Relaxed structures: ZrIrSb

In ZrIrSb, every Sb atom was replaced by P or Bi. Each began in the structure of ZrIrSb, and the atoms and the lattice relaxed within its symmetry.

ZrIrSb (F-43m), relaxed in PBEsol (our DFT code):
{"group": "F-43m", "cell": {"a": 6.29}, "sites": [["Ir", "4c", 0.25, 0.25, 0.25], ["Sb", "4b", 0, 0, 0.5], ["Zr", "4a", 0, 0, 0]]}

ZrIrSb (F-43m), relaxed in WC (ABINIT):
{"group": "F-43m", "cell": {"a": 6.302}, "sites": [["Ir", "4c", 0.25, 0.25, 0.25], ["Sb", "4b", 0, 0, 0.5], ["Zr", "4a", 0, 0, 0]]}

ZrIrSb (F-43m), relaxed in r2SCAN+D3(BJ)+SOC (our DFT code):
{"group": "F-43m", "cell": {"a": 6.301}, "sites": [["Ir", "4c", 0.25, 0.25, 0.25], ["Sb", "4b", 0, 0, 0.5], ["Zr", "4a", 0, 0, 0]]}

ZrIrP (F-43m), relaxed in PBEsol (our DFT code):
{"group": "F-43m", "cell": {"a": 5.976}, "sites": [["Ir", "4c", 0.25, 0.25, 0.25], ["P", "4b", 0, 0, 0.5], ["Zr", "4a", 0, 0, 0]]}

ZrIrP (F-43m), relaxed in WC (ABINIT):
{"group": "F-43m", "cell": {"a": 5.989}, "sites": [["Ir", "4c", 0.25, 0.25, 0.25], ["P", "4b", 0, 0, 0.5], ["Zr", "4a", 0, 0, 0]]}

ZrIrP (F-43m), relaxed in r2SCAN+D3(BJ)+SOC (our DFT code):
{"group": "F-43m", "cell": {"a": 5.986}, "sites": [["Ir", "4c", 0.25, 0.25, 0.25], ["P", "4b", 0, 0, 0.5], ["Zr", "4a", 0, 0, 0]]}

ZrIrBi (F-43m), relaxed in PBEsol (our DFT code):
{"group": "F-43m", "cell": {"a": 6.403}, "sites": [["Bi", "4b", 0, 0, 0.5], ["Ir", "4c", 0.25, 0.25, 0.25], ["Zr", "4a", 0, 0, 0]]}

ZrIrBi (F-43m), relaxed in WC (ABINIT):
{"group": "F-43m", "cell": {"a": 6.417}, "sites": [["Bi", "4b", 0, 0, 0.5], ["Ir", "4c", 0.25, 0.25, 0.25], ["Zr", "4a", 0, 0, 0]]}

ZrIrBi (F-43m), relaxed in r2SCAN+D3(BJ)+SOC (our DFT code):
{"group": "F-43m", "cell": {"a": 6.412}, "sites": [["Bi", "4b", 0, 0, 0.5], ["Ir", "4c", 0.25, 0.25, 0.25], ["Zr", "4a", 0, 0, 0]]}

ZrIrBi (F-43m), held on the lattice of ZrIrSb, relaxed in r2SCAN (our DFT code):
{"group": "F-43m", "cell": {"a": 6.33}, "sites": [["Bi", "4b", 0, 0, 0.5], ["Ir", "4c", 0.25, 0.25, 0.25], ["Zr", "4a", 0, 0, 0]]}

ZrIrBi (F-43m), held on the lattice of ZrIrSb, relaxed in PBEsol (our DFT code):
{"group": "F-43m", "cell": {"a": 6.29}, "sites": [["Bi", "4b", 0, 0, 0.5], ["Ir", "4c", 0.25, 0.25, 0.25], ["Zr", "4a", 0, 0, 0]]}

ZrIrBi (F-43m), held on the lattice of ZrIrSb, relaxed in WC (ABINIT):
{"group": "F-43m", "cell": {"a": 6.302}, "sites": [["Bi", "4b", 0, 0, 0.5], ["Ir", "4c", 0.25, 0.25, 0.25], ["Zr", "4a", 0, 0, 0]]}

ZrIrBi (F-43m), held on the lattice of ZrIrSb, relaxed in r2SCAN+D3(BJ)+SOC (our DFT code):
{"group": "F-43m", "cell": {"a": 6.302}, "sites": [["Bi", "4b", 0, 0, 0.5], ["Ir", "4c", 0.25, 0.25, 0.25], ["Zr", "4a", 0, 0, 0]]}
